Relaxed structures: P4/mbm Nb3Si2(110) on Im-3m W(110)

3 cells of Nb3Si2(110) on 14 of W(110), with [1-1-1] along [3-35]; the film is strained by +3.8% and −4.6% in the plane and +0.8% along its normal. The learned potential PET-MAD placed the film on the substrate, for up to three pairs of terminations. DFT then relaxed up to 6 Å on each side of the interface, with the rest of the substrate held and the rest of the film rigid, and the same atoms of each slab alone.

The interface (54 Nb, 36 Si and 84 W atoms), relaxed in r2SCAN+rVV10:
174
Lattice="-0.9119 10.3168 0 -9.1188 -5.1584 0 0 0 40.32" pbc="T T F"
W -8.206 -3.866 7.19
W -9.118 -1.287 7.19
W -6.382 -1.287 7.19
W -3.647 -1.287 7.19
W -7.294 1.292 7.19
W -4.559 1.292 7.19
W -1.823 1.292 7.19
W -8.206 3.872 7.19
W -5.47 3.871 7.19
W -2.735 3.872 7.19
W -6.382 6.451 7.19
W -3.647 6.451 7.19
W -0.911 6.451 7.19
W -1.823 9.03 7.19
W -9.118 -5.157 9.341
W -7.294 -2.578 9.341
W -4.558 -2.578 9.341
W -8.206 0.001 9.341
W -5.47 0.001 9.341
W -2.734 0.001 9.341
W -9.118 2.581 9.341
W -6.382 2.581 9.341
W -3.646 2.581 9.341
W -0.911 2.58 9.341
W -7.294 5.16 9.341
W -4.558 5.16 9.341
W -1.822 5.16 9.341
W -2.734 7.739 9.341
W -8.207 -3.869 11.569
W -9.119 -1.29 11.569
W -6.383 -1.29 11.569
W -3.647 -1.29 11.569
W -7.295 1.29 11.569
W -4.559 1.29 11.569
W -1.824 1.29 11.569
W -8.207 3.869 11.569
W -5.471 3.869 11.569
W -2.736 3.869 11.569
W -6.383 6.448 11.569
W -3.647 6.448 11.569
W -0.912 6.448 11.569
W -1.824 9.027 11.569
W -7.303 -2.57 13.803
W -4.56 -2.571 13.798
W -8.208 0 13.812
W -5.469 0.001 13.817
W -2.729 -0.002 13.803
W -9.111 2.578 13.811
W -6.389 2.571 13.802
W -3.653 2.572 13.809
W -0.918 2.583 13.803
W -10.028 5.157 13.802
W -7.293 5.162 13.798
W -4.556 5.158 13.789
W -1.819 5.157 13.799
W -2.723 7.742 13.805
W -8.222 -3.861 16.007
W -6.384 -1.28 16.048
W -4.559 1.281 16.037
W -1.83 1.284 16.044
W -8.203 3.861 16.036
W -5.493 3.851 16.014
W -2.747 3.859 16.019
W -6.387 6.461 15.995
W -3.624 6.478 15.986
W -9.13 -1.28 16.051
W -3.633 -1.29 16.051
W -7.291 1.271 16.082
W -0.887 6.437 16.068
W -1.812 9.012 16.059
W -4.552 5.254 18.066
W -7.381 -2.606 18.18
W -1.827 5.101 18.207
W -4.516 -2.532 18.257
W -5.451 -0.032 18.34
W -2.651 0.056 18.278
W -6.401 2.531 18.26
W -3.67 2.547 18.306
W -9.088 2.596 18.297
W -0.942 2.578 18.293
W -10.009 5.087 18.252
W -7.334 5.264 18.254
W -2.737 7.719 18.349
W -8.127 -0.013 18.43
Si -5.807 4.291 19.899
Si -3.432 4.314 20.084
Si -0.763 6.226 20.067
Nb -6.306 -2.406 20.527
Nb -3.431 -0.86 20.574
Nb -0.292 1.022 20.603
Nb -8.916 -1.273 20.886
Nb -4.731 6.528 20.901
Nb -1.693 8.44 20.928
Nb -5.853 0.504 21.016
Nb -2.763 2.088 21.038
Nb -8 4.727 20.986
Nb -8.306 1.785 21.893
Nb -5.224 3.336 22.024
Nb -2.197 5.263 21.986
Si -7.809 -3.352 22.339
Si -4.842 -1.687 22.385
Si -1.823 0.03 22.369
Si -9.322 -0.176 23.47
Si -6.335 1.492 23.498
Nb -0.933 2.374 23.539
Si -3.23 3.242 23.532
Si -7.272 3.736 23.452
Si -4.252 5.447 23.451
Si -1.17 7.218 23.466
Nb -7.038 -1.073 23.584
Nb -4.003 0.649 23.603
Nb -9.592 4.617 23.554
Nb -6.559 6.316 23.567
Nb -3.512 8.031 23.559
Si -7.855 -3.395 24.736
Si -4.815 -1.684 24.748
Si -1.774 0.043 24.742
Nb -8.315 1.784 25.175
Nb -5.273 3.489 25.183
Nb -2.227 5.218 25.166
Nb -8.84 -1.247 25.902
Nb -5.801 0.472 25.902
Nb -2.761 2.192 25.902
Nb -7.775 4.771 25.902
Nb -4.735 6.49 25.902
Nb -1.696 8.21 25.902
Nb -6.333 -2.535 26.635
Nb -3.293 -0.816 26.635
Nb -0.254 0.904 26.635
Si -6.787 2.621 27.081
Si -3.748 4.34 27.081
Si -0.708 6.06 27.081
Si -8.317 -2.288 28.297
Si -5.277 -0.568 28.297
Nb -7.613 0.295 28.297
Si -2.237 1.151 28.297
Nb -4.573 2.015 28.297
Nb -9.002 3.23 28.296
Nb -1.534 3.734 28.297
Nb -5.963 4.95 28.296
Si -8.3 5.813 28.296
Nb -2.923 6.669 28.296
Si -5.26 7.532 28.296
Si -2.221 9.252 28.296
Si -6.789 2.623 29.504
Si -3.749 4.342 29.504
Si -0.71 6.061 29.504
Nb -6.333 -2.536 29.917
Nb -3.294 -0.816 29.917
Nb -0.254 0.903 29.917
Nb -8.838 -1.243 30.682
Nb -5.798 0.476 30.682
Nb -2.758 2.196 30.682
Nb -7.78 4.768 30.681
Nb -4.74 6.487 30.681
Nb -1.701 8.207 30.681
Nb -8.308 1.765 31.428
Nb -5.269 3.484 31.428
Nb -2.229 5.203 31.428
Si -7.853 -3.398 31.936
Si -4.813 -1.678 31.936
Si -1.774 0.041 31.936
Nb -7.05 -1.008 32.789
Nb -4.01 0.711 32.789
Nb -0.971 2.431 32.789
Nb -9.566 4.533 32.788
Nb -6.527 6.252 32.788
Nb -3.487 7.972 32.788
Si -9.395 -0.201 33.177
Si -6.355 1.518 33.177
Si -3.315 3.238 33.177
Si -7.223 3.725 33.182
Si -4.184 5.444 33.182
Si -1.144 7.164 33.182

The strained slab of P4/mbm Nb3Si2(110) alone (54 Nb and 36 Si atoms), relaxed in r2SCAN+rVV10:
90
Lattice="-0.9119 10.3168 0 -9.1188 -5.1584 0 0 0 26.88" pbc="T T F"
Si -5.964 5.162 6.628
Si -3.757 4.28 6.976
Si -0.606 6.137 7.01
Nb -6.244 -2.619 7.601
Nb -3.329 -0.744 7.635
Nb -0.241 0.914 7.625
Nb -8.818 -1.245 8.071
Nb -2.742 2.12 8.075
Nb -1.655 8.267 8.095
Nb -5.785 0.364 8.171
Nb -7.896 4.745 8.19
Nb -4.555 6.609 8.178
Nb -5.31 3.486 8.937
Nb -2.204 5.182 8.91
Nb -8.295 1.737 9
Si -7.835 -3.352 9.347
Si -4.791 -1.696 9.384
Si -1.752 0.035 9.367
Si -9.329 -0.214 10.515
Si -6.289 1.517 10.526
Si -3.273 3.217 10.486
Si -7.261 3.725 10.543
Si -4.213 5.433 10.523
Si -1.169 7.164 10.519
Nb -7.003 -1.057 10.559
Nb -3.983 0.649 10.571
Nb -0.942 2.371 10.567
Nb -9.578 4.599 10.619
Nb -6.533 6.312 10.57
Nb -3.481 8.038 10.591
Si -7.839 -3.39 11.753
Si -4.801 -1.679 11.769
Si -1.769 0.052 11.764
Nb -8.292 1.747 12.213
Nb -5.249 3.483 12.198
Nb -2.211 5.19 12.196
Nb -8.829 -1.244 12.931
Nb -5.79 0.475 12.931
Nb -2.75 2.195 12.931
Nb -7.763 4.774 12.931
Nb -4.724 6.493 12.931
Nb -1.684 8.213 12.931
Nb -6.321 -2.532 13.664
Nb -3.282 -0.813 13.664
Nb -0.242 0.907 13.664
Si -6.776 2.624 14.11
Si -3.737 4.343 14.11
Si -0.697 6.063 14.11
Si -8.305 -2.285 15.325
Si -5.266 -0.565 15.325
Nb -7.601 0.298 15.326
Si -2.226 1.154 15.325
Nb -4.562 2.018 15.326
Nb -8.991 3.233 15.325
Nb -1.522 3.737 15.326
Nb -5.952 4.953 15.325
Si -8.289 5.816 15.324
Nb -2.912 6.672 15.325
Si -5.249 7.535 15.324
Si -2.209 9.255 15.324
Si -6.777 2.625 16.533
Si -3.738 4.345 16.533
Si -0.698 6.064 16.533
Nb -6.322 -2.533 16.945
Nb -3.283 -0.813 16.945
Nb -0.243 0.906 16.945
Nb -8.826 -1.241 17.71
Nb -5.787 0.479 17.71
Nb -2.747 2.198 17.71
Nb -7.769 4.77 17.71
Nb -4.729 6.49 17.71
Nb -1.689 8.209 17.71
Nb -8.297 1.767 18.457
Nb -5.257 3.487 18.457
Nb -2.218 5.206 18.457
Si -7.842 -3.395 18.964
Si -4.802 -1.675 18.964
Si -1.763 0.044 18.964
Nb -7.039 -1.006 19.818
Nb -3.999 0.714 19.818
Nb -0.959 2.433 19.818
Nb -9.555 4.536 19.817
Nb -6.515 6.255 19.817
Nb -3.476 7.975 19.817
Si -9.383 -0.198 20.205
Si -6.344 1.521 20.205
Si -3.304 3.241 20.205
Si -7.212 3.728 20.21
Si -4.173 5.447 20.21
Si -1.133 7.167 20.21

The interface (54 Nb, 36 Si and 84 W atoms), relaxed in r2SCAN+rVV10:
174
Lattice="-0.9119 10.3168 0 -9.1188 -5.1584 0 0 0 40.32" pbc="T T F"
W -8.206 -3.866 6.988
W -9.118 -1.287 6.988
W -6.382 -1.287 6.988
W -3.647 -1.287 6.988
W -7.294 1.292 6.988
W -4.559 1.292 6.988
W -1.823 1.292 6.988
W -8.206 3.872 6.988
W -5.47 3.871 6.988
W -2.735 3.872 6.988
W -6.382 6.451 6.988
W -3.647 6.451 6.988
W -0.911 6.451 6.988
W -1.823 9.03 6.988
W -9.118 -5.157 9.139
W -7.294 -2.578 9.139
W -4.558 -2.578 9.139
W -8.206 0.001 9.139
W -5.47 0.001 9.139
W -2.734 0.001 9.139
W -9.118 2.581 9.139
W -6.382 2.581 9.139
W -3.646 2.581 9.139
W -0.911 2.58 9.139
W -7.294 5.16 9.139
W -4.558 5.16 9.139
W -1.822 5.16 9.139
W -2.734 7.739 9.139
W -8.207 -3.869 11.367
W -9.119 -1.29 11.367
W -6.383 -1.29 11.367
W -3.647 -1.29 11.367
W -7.295 1.29 11.367
W -4.559 1.29 11.367
W -1.824 1.29 11.367
W -8.207 3.869 11.367
W -5.471 3.869 11.367
W -2.736 3.869 11.367
W -6.383 6.448 11.367
W -3.647 6.448 11.367
W -0.912 6.448 11.367
W -1.824 9.027 11.367
W -7.299 -2.574 13.598
W -4.56 -2.577 13.606
W -8.206 0.001 13.599
W -5.467 -0.002 13.605
W -2.735 -0.005 13.602
W -0.007 -0.002 13.598
W -9.12 2.577 13.596
W -6.379 2.585 13.597
W -3.651 2.589 13.601
W -0.919 2.586 13.604
W -7.297 5.165 13.595
W -4.56 5.169 13.611
W -1.826 5.162 13.606
W -2.738 7.733 13.612
W -8.214 -3.844 15.81
W -9.13 -1.283 15.845
W -6.377 -1.286 15.846
W -3.626 -1.309 15.846
W -7.294 1.274 15.812
W -4.556 1.286 15.811
W -1.832 1.303 15.811
W -8.21 3.873 15.804
W -5.474 3.883 15.827
W -2.762 3.9 15.843
W -6.392 6.448 15.845
W -0.908 6.457 15.846
W -1.828 9.023 15.832
W -3.65 6.454 15.888
W -9.078 -5.071 17.997
W -5.421 -0.038 18.03
W -2.691 -0.028 18.024
W -6.428 2.507 17.993
W -3.698 2.629 18.016
W -0.97 2.631 18.024
W -9.098 2.657 18.018
W -7.321 5.095 18.014
W -7.317 -2.57 18.087
W -8.195 0.003 18.09
W -1.79 5.224 18.056
W -5.513 7.688 18.056
W -4.629 5.166 18.207
W -2.675 7.75 18.209
Si -8.871 -3.449 20.131
Si -5.909 -1.498 20.123
Si -6.659 0.891 20.131
Si -0.503 4.092 20.124
Nb -9.157 1.506 20.433
Si -3.619 2.369 20.45
Nb -5.888 3.423 20.43
Nb -7.288 6.247 20.43
Nb -1.436 9.495 20.433
Si -2.797 0.227 20.456
Nb -2.923 4.901 20.494
Nb -4.4 8.012 20.496
Si -8.223 3.879 21.414
Si -5.109 5.655 21.486
Si -2.215 7.263 21.486
Nb -7.766 -1.277 22.016
Nb -4.783 0.475 22.051
Nb -1.631 2.13 22.051
Nb -8.291 -4.304 22.639
Nb -7.242 1.748 22.639
Nb -5.286 -2.55 22.66
Nb -2.234 -0.882 22.74
Nb -4.181 3.483 22.738
Nb -1.129 5.153 22.659
Nb -9.74 3.004 23.416
Nb -6.706 4.759 23.415
Nb -3.664 6.46 23.476
Si -9.263 -2.145 23.887
Si -6.27 -0.41 23.887
Si -3.207 1.302 23.886
Nb -7.072 -2.744 25.086
Nb -4.032 -1.025 25.086
Nb -8.461 0.191 25.084
Nb -0.993 0.695 25.086
Nb -5.422 1.91 25.084
Si -7.759 2.774 25.084
Nb -2.382 3.63 25.084
Si -4.719 4.493 25.084
Si -8.687 4.99 25.085
Si -1.68 6.212 25.084
Si -5.648 6.709 25.085
Si -2.608 8.428 25.085
Si -9.287 -2.138 26.3
Si -6.247 -0.418 26.3
Si -3.207 1.302 26.3
Nb -9.743 3.02 26.746
Nb -6.704 4.739 26.746
Nb -3.664 6.459 26.746
Nb -8.298 -4.287 27.478
Nb -5.258 -2.567 27.478
Nb -2.218 -0.848 27.478
Nb -7.235 1.731 27.478
Nb -4.196 3.451 27.478
Nb -1.156 5.17 27.478
Nb -7.768 -1.276 28.193
Nb -4.728 0.444 28.193
Nb -1.689 2.163 28.193
Si -8.223 3.88 28.641
Si -5.184 5.599 28.641
Si -2.144 7.319 28.641
Nb -9.046 1.565 29.819
Nb -6.007 3.285 29.819
Nb -2.967 5.004 29.819
Nb -7.398 6.2 29.818
Nb -4.359 7.919 29.818
Nb -1.319 9.639 29.818
Si -8.808 -3.247 29.869
Si -5.769 -1.528 29.869
Si -2.729 0.192 29.869
Si -6.729 0.694 29.867
Si -3.689 2.413 29.867
Si -0.649 4.133 29.867
Si -8.223 3.881 31.02
Si -5.183 5.6 31.02
Si -2.143 7.319 31.02
Nb -7.771 -1.274 31.414
Nb -4.731 0.445 31.414
Nb -1.691 2.165 31.414
Nb -8.33 -4.344 32.268
Nb -5.29 -2.625 32.268
Nb -2.251 -0.905 32.268
Nb -7.204 1.784 32.269
Nb -4.164 3.503 32.269
Nb -1.125 5.223 32.269
Nb -9.743 3.021 32.775
Nb -6.704 4.74 32.775
Nb -3.664 6.46 32.775
Si -9.291 -2.141 33.376
Si -6.251 -0.422 33.376
Si -3.212 1.298 33.376

The strained slab of P4/mbm Nb3Si2(110) alone (54 Nb and 36 Si atoms), relaxed in r2SCAN+rVV10:
90
Lattice="-0.9119 10.3168 0 -9.1188 -5.1584 0 0 0 26.88" pbc="T T F"
Si -8.869 -3.166 6.842
Si -5.829 -1.446 6.842
Si -2.79 0.273 6.842
Si -6.712 0.701 6.842
Si -3.672 2.42 6.842
Si -0.633 4.14 6.842
Nb -9.051 1.495 7.255
Nb -6.011 3.215 7.255
Nb -2.972 4.934 7.255
Nb -7.442 6.357 7.255
Nb -4.402 8.076 7.255
Nb -1.363 9.795 7.255
Si -8.247 3.926 8.078
Si -5.207 5.645 8.078
Si -2.167 7.365 8.078
Nb -7.79 -1.232 8.645
Nb -4.751 0.487 8.645
Nb -1.711 2.207 8.645
Nb -8.327 -4.249 9.326
Nb -5.288 -2.53 9.326
Nb -2.248 -0.81 9.326
Nb -7.254 1.784 9.326
Nb -4.214 3.503 9.326
Nb -1.175 5.223 9.326
Nb -9.767 3.066 10.112
Nb -6.727 4.786 10.112
Nb -3.688 6.505 10.112
Si -9.31 -2.092 10.523
Si -6.27 -0.372 10.523
Si -3.231 1.347 10.523
Nb -7.095 -2.7 11.738
Nb -4.056 -0.98 11.738
Nb -8.485 0.235 11.737
Nb -1.016 0.739 11.738
Nb -5.445 1.955 11.737
Si -7.783 2.818 11.736
Nb -2.406 3.674 11.737
Si -4.743 4.538 11.736
Si -8.711 5.034 11.737
Si -1.703 6.257 11.736
Si -5.671 6.754 11.737
Si -2.632 8.473 11.737
Si -9.31 -2.093 12.953
Si -6.271 -0.373 12.953
Si -3.231 1.346 12.953
Nb -9.767 3.064 13.398
Nb -6.728 4.784 13.398
Nb -3.688 6.503 13.398
Nb -8.321 -4.242 14.131
Nb -5.282 -2.523 14.131
Nb -2.242 -0.803 14.131
Nb -7.259 1.776 14.13
Nb -4.22 3.496 14.13
Nb -1.18 5.215 14.13
Nb -7.792 -1.231 14.846
Nb -4.752 0.488 14.846
Nb -1.712 2.208 14.846
Si -8.247 3.925 15.293
Si -5.207 5.644 15.293
Si -2.168 7.364 15.293
Si -8.832 -3.202 16.521
Si -5.792 -1.483 16.521
Si -2.752 0.237 16.521
Si -6.752 0.738 16.52
Nb -9.07 1.61 16.471
Si -3.713 2.458 16.52
Nb -6.031 3.329 16.471
Si -0.673 4.177 16.52
Nb -2.991 5.049 16.471
Nb -7.422 6.245 16.471
Nb -4.383 7.964 16.471
Nb -1.343 9.684 16.471
Si -8.246 3.925 17.672
Si -5.207 5.645 17.672
Si -2.167 7.364 17.672
Nb -7.794 -1.229 18.066
Nb -4.755 0.49 18.066
Nb -1.715 2.21 18.066
Nb -8.354 -4.299 18.921
Nb -5.314 -2.58 18.921
Nb -2.274 -0.86 18.921
Nb -7.228 1.829 18.921
Nb -4.188 3.548 18.921
Nb -1.148 5.268 18.921
Nb -9.767 3.066 19.427
Nb -6.727 4.785 19.427
Nb -3.688 6.505 19.427
Si -9.315 -2.097 20.028
Si -6.275 -0.377 20.028
Si -3.236 1.342 20.028

The interface (54 Nb, 36 Si and 84 W atoms), relaxed in r2SCAN+rVV10:
174
Lattice="-0.9119 10.3168 0 -9.1188 -5.1584 0 0 0 40.32" pbc="T T F"
W -8.206 -3.866 6.821
W -9.118 -1.287 6.821
W -6.382 -1.287 6.821
W -3.647 -1.287 6.821
W -7.294 1.292 6.821
W -4.559 1.292 6.821
W -1.823 1.292 6.821
W -8.206 3.872 6.821
W -5.47 3.871 6.821
W -2.735 3.872 6.821
W -6.382 6.451 6.821
W -3.647 6.451 6.821
W -0.911 6.451 6.821
W -1.823 9.03 6.821
W -9.118 -5.157 8.973
W -7.294 -2.578 8.973
W -4.558 -2.578 8.973
W -8.206 0.001 8.973
W -5.47 0.001 8.973
W -2.734 0.001 8.973
W -9.118 2.581 8.973
W -6.382 2.581 8.973
W -3.646 2.581 8.973
W -0.911 2.58 8.973
W -7.294 5.16 8.973
W -4.558 5.16 8.973
W -1.822 5.16 8.973
W -2.734 7.739 8.973
W -8.207 -3.869 11.2
W -9.119 -1.29 11.2
W -6.383 -1.29 11.2
W -3.647 -1.29 11.2
W -7.295 1.29 11.2
W -4.559 1.29 11.2
W -1.824 1.29 11.2
W -8.207 3.869 11.2
W -5.471 3.869 11.2
W -2.736 3.869 11.2
W -6.383 6.448 11.2
W -3.647 6.448 11.2
W -0.912 6.448 11.2
W -1.824 9.027 11.2
W -7.302 -2.569 13.431
W -4.557 -2.568 13.435
W -8.206 -0.001 13.44
W -5.467 0.006 13.439
W -2.738 0.01 13.446
W -0.003 0.004 13.424
W -9.119 2.573 13.428
W -6.374 2.572 13.439
W -3.644 2.579 13.447
W -0.92 2.587 13.446
W -4.558 5.15 13.445
W -7.286 5.16 13.42
W -1.83 5.152 13.438
W -2.744 7.735 13.433
W -8.216 -3.862 15.635
W -8.191 3.855 15.603
W -0.914 6.43 15.64
W -6.375 6.468 15.624
W -1.825 9.044 15.63
W -9.139 -1.286 15.697
W -6.41 -1.289 15.668
W -3.647 -1.276 15.675
W -7.29 1.277 15.682
W -4.556 1.294 15.702
W -1.829 1.301 15.707
W -5.439 3.858 15.698
W -2.75 3.869 15.695
W -3.66 6.445 15.688
W -7.242 5.15 17.698
W -5.507 -0.045 17.841
W -9.088 2.568 17.77
W -9.993 5.172 17.82
W -2.714 7.8 17.798
W -7.371 -2.596 17.906
W -4.631 -2.608 17.868
W -1.846 5.162 17.892
W -8.237 -0.033 18
W -2.729 0.023 17.971
W -6.332 2.545 17.974
W -3.614 2.623 18.005
W -0.939 2.609 17.965
W -4.564 5.168 18.073
Si -8.014 3.826 19.596
Si -4.453 1.054 19.768
Si -0.72 6.367 19.77
Si -6.413 -1.337 19.89
Si -3.139 6.534 19.859
Si -9.134 -3.823 20.006
Nb -7.009 6.253 20.091
Nb -1.594 9.096 20.064
Nb -3.714 -1.677 20.164
Nb -7.387 1.386 20.42
Nb -5.228 3.358 20.678
Nb -2.187 4.271 20.66
Nb -8.464 -1.834 21.434
Nb -2.492 1.436 21.381
Nb -4.611 5.92 21.751
Nb -5.434 0.012 21.857
Nb -7.626 4.227 21.944
Nb -1.649 7.416 21.948
Nb -9.062 -4.756 22.508
Nb -6.025 -2.927 22.549
Nb -2.991 -1.283 22.673
Si -9.514 0.185 22.704
Si -3.529 3.64 22.777
Si -6.519 2.09 22.866
Si -8.082 -2.792 24.058
Si -1.952 0.646 24.072
Nb -1.296 3.2 24.14
Si -4.957 7.008 24.14
Si -5.031 -1.114 24.19
Nb -7.359 -0.23 24.203
Nb -4.296 1.468 24.191
Nb -8.721 2.654 24.208
Nb -5.682 4.407 24.166
Si -8.007 5.349 24.19
Nb -2.654 6.043 24.15
Si -1.901 8.742 24.179
Si -9.557 0.359 25.347
Si -6.518 2.078 25.347
Si -3.478 3.798 25.347
Nb -9.102 -4.801 25.793
Nb -6.063 -3.081 25.793
Nb -3.023 -1.362 25.793
Nb -8.568 -1.79 26.526
Nb -5.529 -0.071 26.526
Nb -2.489 1.649 26.526
Nb -7.506 4.228 26.525
Nb -4.466 5.947 26.525
Nb -1.427 7.667 26.525
Nb -8.038 1.22 27.259
Nb -4.998 2.94 27.259
Nb -1.959 4.659 27.259
Si -7.581 -3.94 27.704
Si -4.541 -2.221 27.704
Si -1.502 -0.501 27.704
Nb -6.77 -1.607 28.872
Si -9.082 -0.74 28.93
Nb -3.73 0.112 28.872
Si -6.042 0.98 28.93
Nb -0.691 1.832 28.872
Si -3.002 2.699 28.93
Si -6.982 3.166 28.902
Nb -9.322 4.054 28.873
Si -3.943 4.885 28.902
Nb -6.282 5.774 28.873
Si -0.903 6.605 28.902
Nb -3.242 7.493 28.873
Si -7.62 -3.918 30.087
Si -4.581 -2.199 30.087
Si -1.541 -0.479 30.087
Nb -8.009 1.232 30.542
Nb -4.969 2.951 30.542
Nb -1.929 4.671 30.542
Nb -7.502 4.245 31.239
Nb -4.462 5.964 31.239
Nb -1.422 7.684 31.239
Nb -8.638 -1.794 31.329
Nb -5.598 -0.075 31.329
Nb -2.558 1.645 31.329
Nb -6.117 -3.091 31.911
Nb -3.077 -1.371 31.911
Nb -0.037 0.348 31.911
Si -9.416 0.396 32.596
Si -6.376 2.116 32.596
Si -3.336 3.835 32.596
Nb -8.745 2.905 33.359
Nb -5.705 4.624 33.359
Nb -2.666 6.343 33.359
Si -8.104 5.458 33.576
Si -5.065 7.178 33.576
Si -2.025 8.897 33.576

The strained slab of P4/mbm Nb3Si2(110) alone (54 Nb and 36 Si atoms), relaxed in r2SCAN+rVV10:
90
Lattice="-0.9119 10.3168 0 -9.1188 -5.1584 0 0 0 28" pbc="T T F"
Si -6.927 3.186 6.924
Si -3.887 4.905 6.924
Si -0.848 6.625 6.924
Nb -9.316 4.036 7.162
Nb -6.276 5.756 7.162
Nb -3.237 7.475 7.162
Si -7.735 -3.793 7.894
Si -4.696 -2.074 7.894
Si -1.656 -0.354 7.894
Nb -8.007 1.362 8.611
Nb -4.967 3.081 8.611
Nb -1.927 4.801 8.611
Nb -8.54 -1.623 9.144
Nb -5.5 0.096 9.144
Nb -2.46 1.816 9.144
Nb -7.523 4.39 9.266
Nb -4.483 6.109 9.266
Nb -1.444 7.829 9.266
Nb -6.136 -2.887 9.965
Nb -3.096 -1.167 9.965
Nb -0.057 0.552 9.965
Si -9.556 0.51 10.423
Si -6.516 2.229 10.423
Si -3.476 3.949 10.423
Si -8.101 -2.64 11.59
Si -5.061 -0.921 11.59
Nb -7.375 -0.049 11.644
Si -2.021 0.799 11.59
Nb -4.335 1.671 11.644
Nb -8.763 2.877 11.632
Nb -1.296 3.39 11.644
Nb -5.723 4.597 11.632
Si -8.066 5.473 11.607
Nb -2.684 6.316 11.632
Si -5.026 7.193 11.607
Si -1.986 8.912 11.607
Si -9.594 0.552 12.822
Si -6.554 2.272 12.822
Si -3.515 3.991 12.822
Nb -9.139 -4.607 13.268
Nb -6.099 -2.888 13.268
Nb -3.06 -1.168 13.268
Nb -8.605 -1.597 14
Nb -5.565 0.123 14
Nb -2.526 1.842 14
Nb -7.543 4.421 14
Nb -4.503 6.141 14
Nb -1.464 7.86 14
Nb -8.075 1.414 14.733
Nb -5.035 3.134 14.733
Nb -1.996 4.853 14.733
Si -7.618 -3.747 15.179
Si -4.578 -2.027 15.179
Si -1.538 -0.308 15.179
Nb -6.807 -1.413 16.347
Nb -3.767 0.306 16.347
Nb -0.728 2.025 16.347
Nb -9.358 4.248 16.348
Nb -6.319 5.967 16.348
Nb -3.279 7.687 16.348
Si -9.118 -0.546 16.404
Si -6.079 1.173 16.404
Si -3.039 2.893 16.404
Si -7.019 3.359 16.377
Si -3.979 5.079 16.377
Si -0.94 6.798 16.377
Si -7.657 -3.725 17.562
Si -4.617 -2.005 17.562
Si -1.578 -0.286 17.562
Nb -8.046 1.426 18.017
Nb -5.006 3.145 18.017
Nb -1.966 4.864 18.017
Nb -7.538 4.439 18.714
Nb -4.499 6.158 18.714
Nb -1.459 7.878 18.714
Nb -8.674 -1.601 18.804
Nb -5.635 0.119 18.804
Nb -2.595 1.838 18.804
Nb -6.153 -2.897 19.386
Nb -3.114 -1.177 19.386
Nb -0.074 0.542 19.386
Si -9.452 0.59 20.071
Si -6.413 2.309 20.071
Si -3.373 4.029 20.071
Nb -8.782 3.098 20.834
Nb -5.742 4.818 20.834
Nb -2.702 6.537 20.834
Si -8.141 5.652 21.051
Si -5.101 7.371 21.051
Si -2.062 9.091 21.051
